Relaxed structures from a DFT study of the reaction Cl* + H* → HCl(g) (recombinative desorption) at the two atoms of one dimer (Si-Cl and Si-H) on otherwise clean Si(001)-2×1, calculated in a cell of four dimers

They can include metastable forms and reference structures, such as a clean host or a free molecule. Learned potentials proposed many of the starting structures, and made any amorphous part.

A slab (ClH17Si56), relaxed in r2SCAN+rVV10 with the first 32 atoms held:
74
Lattice="10.8716 0 0 0 10.8716 0 0 0 22.5" pbc="T T F"
H 1.917 0.801 6
H 7.353 0.801 6
H 0.801 1.917 6
H 6.237 1.917 6
H 4.635 3.519 6
H 10.07 3.519 6
H 3.519 4.635 6
H 8.955 4.635 6
H 1.917 6.237 6
H 7.353 6.237 6
H 0.801 7.353 6
H 6.237 7.353 6
H 4.635 8.955 6
H 10.07 8.955 6
H 3.519 10.07 6
H 8.955 10.07 6
Si 2.718 0 6.968
Si 8.154 0 6.968
Si 0 2.718 6.968
Si 5.436 2.718 6.968
Si 2.718 5.436 6.968
Si 8.154 5.436 6.968
Si 0 8.154 6.968
Si 5.436 8.154 6.968
Si 4.077 1.359 8.327
Si 9.513 1.359 8.327
Si 1.359 4.077 8.327
Si 6.795 4.077 8.327
Si 4.077 6.795 8.327
Si 9.513 6.795 8.327
Si 1.359 9.513 8.327
Si 6.795 9.513 8.327
Si 5.475 0.034 9.684
Si 2.727 2.727 9.685
Si 8.141 2.705 9.686
Si 5.395 5.395 9.677
Si 0.035 5.475 9.684
Si 2.705 8.141 9.686
Si 8.175 8.175 9.679
Si 10.828 10.828 9.682
Si 1.336 1.335 10.946
Si 6.782 6.782 10.922
Si 9.525 4.096 10.956
Si 4.096 9.524 10.956
Si 6.817 1.366 11.133
Si 4.06 4.06 11.131
Si 1.366 6.818 11.133
Si 9.499 9.5 11.146
Si 2.719 0.001 12.279
Si 0.002 2.718 12.279
Si 8.17 5.477 12.257
Si 5.477 8.17 12.258
Si 5.43 2.705 12.527
Si 2.705 5.431 12.527
Si 8.152 0 12.558
Si 0 8.153 12.558
Si 6.849 4.174 13.742
Si 4.174 6.849 13.743
Si 4.079 1.215 13.807
Si 9.671 1.351 13.816
Si 1.215 4.08 13.808
Si 9.468 6.679 13.799
Si 6.679 9.468 13.8
Si 1.351 9.671 13.816
Si 2.024 2.025 14.546
Si 8.915 3.431 14.532
Si 3.43 8.915 14.533
Si 5.997 5.996 14.973
Si 7.697 7.697 14.981
Si 10.439 5.033 15.231
Si 5.032 10.439 15.231
Si 0.451 0.451 15.273
H 8.026 8.026 16.398
Cl 5.423 5.422 16.886

A slab (ClH17Si56), relaxed in r2SCAN+rVV10 with the first 32 atoms held:
74
Lattice="10.8716 0 0 0 10.8716 0 0 0 22.5" pbc="T T F"
H 1.917 0.801 6
H 7.353 0.801 6
H 0.801 1.917 6
H 6.237 1.917 6
H 4.635 3.519 6
H 10.07 3.519 6
H 3.519 4.635 6
H 8.955 4.635 6
H 1.917 6.237 6
H 7.353 6.237 6
H 0.801 7.353 6
H 6.237 7.353 6
H 4.635 8.955 6
H 10.07 8.955 6
H 3.519 10.07 6
H 8.955 10.07 6
Si 2.718 0 6.968
Si 8.154 0 6.968
Si 0 2.718 6.968
Si 5.436 2.718 6.968
Si 2.718 5.436 6.968
Si 8.154 5.436 6.968
Si 0 8.154 6.968
Si 5.436 8.154 6.968
Si 4.077 1.359 8.327
Si 9.513 1.359 8.327
Si 1.359 4.077 8.327
Si 6.795 4.077 8.327
Si 4.077 6.795 8.327
Si 9.513 6.795 8.327
Si 1.359 9.513 8.327
Si 6.795 9.513 8.327
Si 5.447 0.012 9.685
Si 8.114 2.682 9.685
Si 2.762 2.762 9.681
Si 0.012 5.447 9.685
Si 5.416 5.416 9.68
Si 2.682 8.114 9.685
Si 8.196 8.196 9.678
Si 10.862 10.862 9.685
Si 1.383 1.382 10.944
Si 6.81 6.81 10.924
Si 9.493 4.065 10.955
Si 4.065 9.492 10.955
Si 6.771 1.348 11.133
Si 4.091 4.091 11.145
Si 1.348 6.771 11.133
Si 9.53 9.53 11.134
Si 2.716 0 12.276
Si 0 2.716 12.276
Si 8.12 5.425 12.259
Si 5.425 8.12 12.259
Si 8.156 0.011 12.531
Si 0.011 8.156 12.531
Si 5.436 2.715 12.554
Si 2.715 5.436 12.554
Si 3.918 1.366 13.814
Si 9.509 1.506 13.805
Si 1.366 3.918 13.814
Si 6.918 4.112 13.789
Si 9.411 6.746 13.757
Si 4.112 6.918 13.789
Si 6.746 9.411 13.757
Si 1.505 9.509 13.805
Si 0.695 0.696 14.54
Si 10.159 4.677 14.532
Si 4.677 10.159 14.531
Si 5.897 5.897 14.946
Si 7.6 7.6 15.003
Si 8.559 3.152 15.234
Si 3.151 8.56 15.234
Si 2.266 2.266 15.271
H 7.979 7.979 16.393
Cl 5.368 5.368 16.884

A slab (ClH17Si56), relaxed in r2SCAN+rVV10 with the first 32 atoms held:
74
Lattice="10.8716 0 0 0 10.8716 0 0 0 25" pbc="T T F"
H 1.917 0.801 6
H 7.353 0.801 6
H 0.801 1.917 6
H 6.237 1.917 6
H 4.635 3.519 6
H 10.07 3.519 6
H 3.519 4.635 6
H 8.955 4.635 6
H 1.917 6.237 6
H 7.353 6.237 6
H 0.801 7.353 6
H 6.237 7.353 6
H 4.635 8.955 6
H 10.07 8.955 6
H 3.519 10.07 6
H 8.955 10.07 6
Si 2.718 0 6.968
Si 8.154 0 6.968
Si 0 2.718 6.968
Si 5.436 2.718 6.968
Si 2.718 5.436 6.968
Si 8.154 5.436 6.968
Si 0 8.154 6.968
Si 5.436 8.154 6.968
Si 4.077 1.359 8.327
Si 9.513 1.359 8.327
Si 1.359 4.077 8.327
Si 6.795 4.077 8.327
Si 4.077 6.795 8.327
Si 9.513 6.795 8.327
Si 1.359 9.513 8.327
Si 6.795 9.513 8.327
Si 5.448 0.012 9.685
Si 8.114 2.683 9.685
Si 2.762 2.761 9.681
Si 0.012 5.448 9.685
Si 5.416 5.416 9.68
Si 2.683 8.114 9.685
Si 8.196 8.196 9.678
Si 10.862 10.862 9.685
Si 1.382 1.382 10.944
Si 6.81 6.809 10.925
Si 9.493 4.065 10.956
Si 4.066 9.493 10.955
Si 6.772 1.348 11.133
Si 4.091 4.09 11.145
Si 1.348 6.772 11.133
Si 9.529 9.53 11.134
Si 2.716 0.001 12.276
Si 0.002 2.717 12.277
Si 8.121 5.426 12.26
Si 5.426 8.121 12.26
Si 8.157 0.012 12.531
Si 0.011 8.157 12.53
Si 5.436 2.715 12.554
Si 2.715 5.435 12.553
Si 3.917 1.367 13.814
Si 9.51 1.506 13.805
Si 1.368 3.919 13.815
Si 6.918 4.112 13.789
Si 9.412 6.747 13.757
Si 4.112 6.917 13.788
Si 6.747 9.412 13.758
Si 1.505 9.51 13.804
Si 0.697 0.697 14.54
Si 10.163 4.68 14.535
Si 4.678 10.161 14.534
Si 5.898 5.897 14.946
Si 7.601 7.601 15.003
Si 8.562 3.154 15.231
Si 3.152 8.559 15.231
Si 2.268 2.268 15.273
H 7.978 7.977 16.394
Cl 5.369 5.368 16.885

A slab (H16Si56), relaxed in r2SCAN+rVV10 with the first 32 atoms held:
72
Lattice="10.8716 0 0 0 10.8716 0 0 0 25" pbc="T T F"
H 1.917 0.801 6
H 7.353 0.801 6
H 0.801 1.917 6
H 6.237 1.917 6
H 4.635 3.519 6
H 10.07 3.519 6
H 3.519 4.635 6
H 8.955 4.635 6
H 1.917 6.237 6
H 7.353 6.237 6
H 0.801 7.353 6
H 6.237 7.353 6
H 4.635 8.955 6
H 10.07 8.955 6
H 3.519 10.07 6
H 8.955 10.07 6
Si 2.718 0 6.968
Si 8.154 0 6.968
Si 0 2.718 6.968
Si 5.436 2.718 6.968
Si 2.718 5.436 6.968
Si 8.154 5.436 6.968
Si 0 8.154 6.968
Si 5.436 8.154 6.968
Si 4.077 1.359 8.327
Si 9.513 1.359 8.327
Si 1.359 4.077 8.327
Si 6.795 4.077 8.327
Si 4.077 6.795 8.327
Si 9.513 6.795 8.327
Si 1.359 9.513 8.327
Si 6.795 9.513 8.327
Si 5.448 0.012 9.684
Si 8.109 2.673 9.682
Si 2.762 2.762 9.682
Si 0.012 5.448 9.684
Si 5.424 5.424 9.684
Si 2.674 8.109 9.682
Si 8.198 8.198 9.682
Si 10.859 10.859 9.684
Si 1.379 1.381 10.94
Si 9.491 4.057 10.939
Si 6.814 6.817 10.94
Si 4.055 9.493 10.94
Si 6.776 1.338 11.14
Si 4.096 4.097 11.139
Si 1.339 6.776 11.14
Si 9.533 9.532 11.14
Si 2.717 0.001 12.265
Si 10.87 2.719 12.265
Si 8.151 5.436 12.265
Si 5.434 8.155 12.265
Si 5.436 2.718 12.545
Si 2.718 5.436 12.547
Si 0 8.153 12.549
Si 8.154 10.87 12.548
Si 3.929 1.357 13.797
Si 9.515 1.507 13.799
Si 1.359 3.927 13.799
Si 6.944 4.076 13.799
Si 9.363 6.792 13.798
Si 4.077 6.945 13.799
Si 6.796 9.36 13.8
Si 1.51 9.513 13.8
Si 0.704 0.702 14.535
Si 10.17 4.731 14.535
Si 6.135 6.134 14.537
Si 4.738 10.17 14.536
Si 2.279 2.276 15.253
Si 8.596 3.158 15.254
Si 7.711 7.707 15.255
Si 3.163 8.598 15.256

A slab (H16Si56), relaxed in r2SCAN+rVV10 with the first 32 atoms held:
72
Lattice="10.8716 0 0 0 10.8716 0 0 0 25" pbc="T T F"
H 1.917 0.801 6
H 7.353 0.801 6
H 0.801 1.917 6
H 6.237 1.917 6
H 4.635 3.519 6
H 10.07 3.519 6
H 3.519 4.635 6
H 8.955 4.635 6
H 1.917 6.237 6
H 7.353 6.237 6
H 0.801 7.353 6
H 6.237 7.353 6
H 4.635 8.955 6
H 10.07 8.955 6
H 3.519 10.07 6
H 8.955 10.07 6
Si 2.718 0 6.968
Si 8.154 0 6.968
Si 0 2.718 6.968
Si 5.436 2.718 6.968
Si 2.718 5.436 6.968
Si 8.154 5.436 6.968
Si 0 8.154 6.968
Si 5.436 8.154 6.968
Si 4.077 1.359 8.327
Si 9.513 1.359 8.327
Si 1.359 4.077 8.327
Si 6.795 4.077 8.327
Si 4.077 6.795 8.327
Si 9.513 6.795 8.327
Si 1.359 9.513 8.327
Si 6.795 9.513 8.327
Si 5.482 0.045 9.682
Si 2.729 2.729 9.684
Si 8.142 2.706 9.685
Si 5.39 5.39 9.681
Si 0.045 5.482 9.681
Si 2.707 8.143 9.684
Si 8.165 8.165 9.685
Si 10.826 10.826 9.682
Si 1.337 1.336 10.939
Si 9.536 4.099 10.939
Si 6.771 6.773 10.939
Si 4.099 9.536 10.94
Si 6.817 1.378 11.141
Si 4.058 4.054 11.139
Si 1.378 6.818 11.139
Si 9.491 9.494 11.141
Si 2.718 0 12.266
Si 0.002 2.719 12.265
Si 8.154 5.436 12.264
Si 5.434 8.153 12.265
Si 5.436 2.716 12.548
Si 2.718 5.436 12.543
Si 0 8.156 12.548
Si 8.154 0 12.553
Si 4.08 1.204 13.801
Si 9.666 1.36 13.802
Si 1.21 4.08 13.798
Si 6.797 4.224 13.799
Si 9.51 6.647 13.799
Si 4.225 6.792 13.798
Si 6.642 9.511 13.802
Si 1.356 9.668 13.801
Si 2.024 2.023 14.534
Si 8.862 3.426 14.529
Si 7.445 7.446 14.529
Si 3.412 8.848 14.535
Si 0.452 0.454 15.258
Si 10.432 4.998 15.254
Si 5.875 5.873 15.254
Si 4.985 10.419 15.258
